Relaxed structures: Sc10In3Sb3

In Sc10In3Sb3, one Sc atom in 20 (next to 3 In, 3 Sb and 2 Sc) was replaced by Ti, Mn or Hf. All runs used one cell of 32 atoms, in which the atoms and the lattice relaxed.

Sc10In3Sb3 (P-62m), relaxed in PBEsol:
{"group": "P-62m", "cell": {"a": 8.342, "c": 5.992}, "sites": [["In", "3f", 0, 0.6052, 0], ["Sb", "3g", 0, 0.395, 0.5], ["Sc", "3f", 0, 0.2353, 0], ["Sc", "3g", 0, 0.7639, 0.5], ["Sc", "4h", "1/3", "2/3", 0.2479]]}

Sc10In3Sb3 (P-62m), relaxed in HSE06:
{"group": "P-62m", "cell": {"a": 8.402, "c": 6.081}, "sites": [["In", "3f", 0, 0.6058, 0], ["Sb", "3g", 0, 0.3949, 0.5], ["Sc", "3f", 0, 0.2359, 0], ["Sc", "3g", 0, 0.7645, 0.5], ["Sc", "4h", "1/3", "2/3", 0.2467]]}

Sc10In3Sb3 (P-62m), relaxed in HISS:
{"group": "P-62m", "cell": {"a": 8.389, "c": 6.078}, "sites": [["In", "3f", 0, 0.6061, 0], ["Sb", "3g", 0, 0.395, 0.5], ["Sc", "3f", 0, 0.2363, 0], ["Sc", "3g", 0, 0.7644, 0.5], ["Sc", "4h", "1/3", "2/3", 0.2462]]}

Ti substituting for Sc (next to 3 In, 3 Sb and 2 Sc) in Sc10In3Sb3 (P-62m), 1 in 20, spin-polarized, relaxed in PBEsol:
{"group": "P3", "cell": {"a": 8.33, "c": 11.886}, "sites": [["In", "3d", 0, 0.6049, 0.4989], ["In", "3d", 0.0035, 0.6062, 0.0035], ["Sb", "3d", 0.0005, 0.3956, 0.7513], ["Sb", "3d", 0.0037, 0.3971, 0.2457], ["Sc", "1b", "1/3", "2/3", 0.3716], ["Sc", "1b", "1/3", "2/3", 0.6237], ["Sc", "1b", "1/3", "2/3", 0.8805], ["Sc", "1c", "2/3", "1/3", 0.1248], ["Sc", "1c", "2/3", "1/3", 0.3742], ["Sc", "1c", "2/3", "1/3", 0.624], ["Sc", "1c", "2/3", "1/3", 0.8779], ["Sc", "3d", 0.0001, 0.7642, 0.7505], ["Sc", "3d", 0.0004, 0.2352, 0.4992], ["Sc", "3d", 0.2363, 0.0004, 0.0013], ["Sc", "3d", 0.2371, 0.2367, 0.2491], ["Ti", "1b", "1/3", "2/3", 0.1248]]}

Ti substituting for Sc (next to 3 In, 3 Sb and 2 Sc) in Sc10In3Sb3 (P-62m), 1 in 20, spin-polarized, relaxed in r2SCAN (doubtful):
{"group": "P3", "cell": {"a": 8.415, "c": 12.06}, "sites": [["In", "3d", 0.0004, 0.6063, 0.4988], ["In", "3d", 0.0022, 0.6071, 0.0033], ["Sb", "3d", 0.0005, 0.3947, 0.7513], ["Sb", "3d", 0.0022, 0.3955, 0.2465], ["Sc", "1b", "1/3", "2/3", 0.3711], ["Sc", "1b", "1/3", "2/3", 0.6234], ["Sc", "1b", "1/3", "2/3", 0.8827], ["Sc", "1c", "2/3", "1/3", 0.1236], ["Sc", "1c", "2/3", "1/3", 0.3758], ["Sc", "1c", "2/3", "1/3", 0.6233], ["Sc", "1c", "2/3", "1/3", 0.8783], ["Sc", "3d", 0.0003, 0.7639, 0.7507], ["Sc", "3d", 0.0004, 0.2366, 0.499], ["Sc", "3d", 0.2372, 0.237, 0.248], ["Sc", "3d", 0.2377, 0.0003, 0.0015], ["Ti", "1b", "1/3", "2/3", 0.125]]}

Ti substituting for Sc (next to 3 In, 3 Sb and 2 Sc) in Sc10In3Sb3 (P-62m), 1 in 20, spin-polarized, relaxed in HSE06 (doubtful):
{"group": "P3", "cell": {"a": 8.401, "c": 12.063}, "sites": [["In", "3d", 0.0005, 0.6057, 0.4987], ["In", "3d", 0.0018, 0.6065, 0.0032], ["Sb", "3d", 0.0007, 0.3953, 0.7512], ["Sb", "3d", 0.0015, 0.3957, 0.2467], ["Sc", "1b", "1/3", "2/3", 0.3707], ["Sc", "1b", "1/3", "2/3", 0.6236], ["Sc", "1b", "1/3", "2/3", 0.8832], ["Sc", "1c", "2/3", "1/3", 0.1232], ["Sc", "1c", "2/3", "1/3", 0.3762], ["Sc", "1c", "2/3", "1/3", 0.6235], ["Sc", "1c", "2/3", "1/3", 0.8779], ["Sc", "3d", 0.0002, 0.7636, 0.2475], ["Sc", "3d", 0.0003, 0.7645, 0.7507], ["Sc", "3d", 0.0004, 0.2358, 0.4991], ["Sc", "3d", 0.2371, 0.0004, 0.0014], ["Ti", "1b", "1/3", "2/3", 0.126]]}

Ti substituting for Sc (next to 3 In, 3 Sb and 2 Sc) in Sc10In3Sb3 (P-62m), 1 in 20, spin-polarized, relaxed in HISS (doubtful):
{"group": "P3", "cell": {"a": 8.386, "c": 12.075}, "sites": [["In", "3d", 0.0006, 0.6058, 0.4988], ["In", "3d", 0.0012, 0.6065, 0.0028], ["Sb", "3d", 0.0004, 0.3952, 0.2473], ["Sb", "3d", 0.0008, 0.3953, 0.751], ["Sc", "1b", "1/3", "2/3", 0.3712], ["Sc", "1b", "1/3", "2/3", 0.6236], ["Sc", "1b", "1/3", "2/3", 0.8833], ["Sc", "1c", "2/3", "1/3", 0.1226], ["Sc", "1c", "2/3", "1/3", 0.3768], ["Sc", "1c", "2/3", "1/3", 0.6236], ["Sc", "1c", "2/3", "1/3", 0.8778], ["Sc", "3d", 0.0002, 0.7644, 0.7508], ["Sc", "3d", 0.0003, 0.2359, 0.4991], ["Sc", "3d", 0.0007, 0.7635, 0.247], ["Sc", "3d", 0.2375, 0.0003, 0.0014], ["Ti", "1b", "1/3", "2/3", 0.1263]]}

Mn substituting for Sc (next to 3 In, 3 Sb and 2 Sc) in Sc10In3Sb3 (P-62m), 1 in 20, spin-polarized, relaxed in PBEsol:
{"group": "P3", "cell": {"a": 8.324, "c": 11.838}, "sites": [["In", "3d", 0.0008, 0.6051, 0.4988], ["In", "3d", 0.0053, 0.606, 0.0062], ["Mn", "1b", "1/3", "2/3", 0.1224], ["Sb", "3d", 0.0005, 0.3954, 0.752], ["Sb", "3d", 0.0046, 0.3988, 0.2441], ["Sc", "1b", "1/3", "2/3", 0.3697], ["Sc", "1b", "1/3", "2/3", 0.6239], ["Sc", "1b", "1/3", "2/3", 0.8808], ["Sc", "1c", "2/3", "1/3", 0.1255], ["Sc", "1c", "2/3", "1/3", 0.3747], ["Sc", "1c", "2/3", "1/3", 0.6244], ["Sc", "1c", "2/3", "1/3", 0.8789], ["Sc", "3d", 0.0004, 0.2357, 0.4986], ["Sc", "3d", 0.0007, 0.7638, 0.7508], ["Sc", "3d", 0.2362, 0.0024, 0.0017], ["Sc", "3d", 0.2372, 0.2356, 0.2478]]}

Mn substituting for Sc (next to 3 In, 3 Sb and 2 Sc) in Sc10In3Sb3 (P-62m), 1 in 20, spin-polarized, relaxed in HSE06 (doubtful):
{"group": "P3", "cell": {"a": 8.396, "c": 12.11}, "sites": [["In", "3d", 0.0004, 0.6054, 0.0025], ["In", "3d", 0.001, 0.6059, 0.4997], ["Mn", "1b", "1/3", "2/3", 0.118], ["Sb", "3d", 0.0006, 0.3955, 0.7508], ["Sb", "3d", 0.3954, 0, 0.2489], ["Sc", "1b", "1/3", "2/3", 0.372], ["Sc", "1b", "1/3", "2/3", 0.6227], ["Sc", "1b", "1/3", "2/3", 0.8792], ["Sc", "1c", "2/3", "1/3", 0.1242], ["Sc", "1c", "2/3", "1/3", 0.3768], ["Sc", "1c", "2/3", "1/3", 0.6236], ["Sc", "1c", "2/3", "1/3", 0.8782], ["Sc", "3d", 0.0002, 0.7648, 0.7505], ["Sc", "3d", 0.2364, 0.0001, 0.0023], ["Sc", "3d", 0.2364, 0.0001, 0.4989], ["Sc", "3d", 0.2366, 0.236, 0.2482]]}

Mn substituting for Sc (next to 3 In, 3 Sb and 2 Sc) in Sc10In3Sb3 (P-62m), 1 in 20, spin-polarized, relaxed in HISS (doubtful):
{"group": "P3", "cell": {"a": 8.381, "c": 12.123}, "sites": [["In", "3d", 0.001, 0.606, 0.4998], ["In", "3d", 0.3946, 0.3944, 0.002], ["Mn", "1b", "1/3", "2/3", 0.1172], ["Sb", "3d", 0.0007, 0.3955, 0.7506], ["Sb", "3d", 0.3955, 0.0005, 0.2495], ["Sc", "1b", "1/3", "2/3", 0.3722], ["Sc", "1b", "1/3", "2/3", 0.6225], ["Sc", "1b", "1/3", "2/3", 0.8792], ["Sc", "1c", "2/3", "1/3", 0.1239], ["Sc", "1c", "2/3", "1/3", 0.377], ["Sc", "1c", "2/3", "1/3", 0.6234], ["Sc", "1c", "2/3", "1/3", 0.8781], ["Sc", "3d", 0.0001, 0.2367, 0.0024], ["Sc", "3d", 0.0002, 0.7647, 0.7504], ["Sc", "3d", 0.2367, 0.0002, 0.4989], ["Sc", "3d", 0.2368, 0.2362, 0.2485]]}

Hf substituting for Sc (next to 3 In, 3 Sb and 2 Sc) in Sc10In3Sb3 (P-62m), 1 in 20, relaxed in PBEsol:
{"group": "P3", "cell": {"a": 8.343, "c": 11.951}, "sites": [["Hf", "1b", "1/3", "2/3", 0.1241], ["In", "3d", 0.3942, 0.3938, 0.0004], ["In", "3d", 0.3949, 0.3946, 0.4996], ["Sb", "3d", 0.0003, 0.3951, 0.7503], ["Sb", "3d", 0.3941, 0.0002, 0.2492], ["Sc", "1b", "1/3", "2/3", 0.375], ["Sc", "1b", "1/3", "2/3", 0.6238], ["Sc", "1b", "1/3", "2/3", 0.8766], ["Sc", "1c", "2/3", "1/3", 0.1246], ["Sc", "1c", "2/3", "1/3", 0.3754], ["Sc", "1c", "2/3", "1/3", 0.6243], ["Sc", "1c", "2/3", "1/3", 0.8765], ["Sc", "3d", 0.0002, 0.2351, 0.4998], ["Sc", "3d", 0.0014, 0.2377, 0.0011], ["Sc", "3d", 0.0015, 0.7629, 0.2494], ["Sc", "3d", 0.2361, 0.2359, 0.7501]]}

Hf substituting for Sc (next to 3 In, 3 Sb and 2 Sc) in Sc10In3Sb3 (P-62m), 1 in 20, relaxed in r2SCAN:
{"group": "P3", "cell": {"a": 8.415, "c": 12.132}, "sites": [["Hf", "1b", "1/3", "2/3", 0.1239], ["In", "3d", 0.393, 0.3927, 0.0006], ["In", "3d", 0.3938, 0.3935, 0.4995], ["Sb", "3d", 0.0002, 0.3945, 0.7505], ["Sb", "3d", 0.3934, 0.0002, 0.2488], ["Sc", "1b", "1/3", "2/3", 0.3753], ["Sc", "1b", "1/3", "2/3", 0.6232], ["Sc", "1b", "1/3", "2/3", 0.8773], ["Sc", "1c", "2/3", "1/3", 0.124], ["Sc", "1c", "2/3", "1/3", 0.3757], ["Sc", "1c", "2/3", "1/3", 0.6236], ["Sc", "1c", "2/3", "1/3", 0.8774], ["Sc", "3d", 0.0003, 0.2362, 0.4996], ["Sc", "3d", 0.0015, 0.239, 0.0012], ["Sc", "3d", 0.0017, 0.7625, 0.2493], ["Sc", "3d", 0.2362, 0.2361, 0.7502]]}

Hf substituting for Sc (next to 3 In, 3 Sb and 2 Sc) in Sc10In3Sb3 (P-62m), 1 in 20, relaxed in HSE06:
{"group": "P3", "cell": {"a": 8.403, "c": 12.128}, "sites": [["Hf", "1b", "1/3", "2/3", 0.1245], ["In", "3d", 0.3934, 0.3932, 0.0004], ["In", "3d", 0.3944, 0.394, 0.4996], ["Sb", "3d", 0.0002, 0.3951, 0.7507], ["Sb", "3d", 0.3937, 0.0003, 0.2487], ["Sc", "1b", "1/3", "2/3", 0.3754], ["Sc", "1b", "1/3", "2/3", 0.6233], ["Sc", "1b", "1/3", "2/3", 0.8771], ["Sc", "1c", "2/3", "1/3", 0.1241], ["Sc", "1c", "2/3", "1/3", 0.3754], ["Sc", "1c", "2/3", "1/3", 0.6236], ["Sc", "1c", "2/3", "1/3", 0.8776], ["Sc", "3d", 0, 0.7648, 0.7502], ["Sc", "3d", 0.0002, 0.2355, 0.4995], ["Sc", "3d", 0.0017, 0.2386, 0.0012], ["Sc", "3d", 0.0019, 0.7631, 0.2494]]}

Hf substituting for Sc (next to 3 In, 3 Sb and 2 Sc) in Sc10In3Sb3 (P-62m), 1 in 20, relaxed in HISS:
{"group": "P3", "cell": {"a": 8.389, "c": 12.121}, "sites": [["Hf", "1b", "1/3", "2/3", 0.1246], ["In", "3d", 0.3931, 0.393, 0.0005], ["In", "3d", 0.3942, 0.3938, 0.4996], ["Sb", "3d", 0.0001, 0.3952, 0.7508], ["Sb", "3d", 0.3937, 0.0003, 0.2485], ["Sc", "1b", "1/3", "2/3", 0.3756], ["Sc", "1b", "1/3", "2/3", 0.6231], ["Sc", "1b", "1/3", "2/3", 0.8774], ["Sc", "1c", "2/3", "1/3", 0.1239], ["Sc", "1c", "2/3", "1/3", 0.3754], ["Sc", "1c", "2/3", "1/3", 0.6234], ["Sc", "1c", "2/3", "1/3", 0.878], ["Sc", "3d", 0.0001, 0.7648, 0.7502], ["Sc", "3d", 0.0002, 0.2358, 0.4994], ["Sc", "3d", 0.0018, 0.2392, 0.0013], ["Sc", "3d", 0.0021, 0.7628, 0.2493]]}
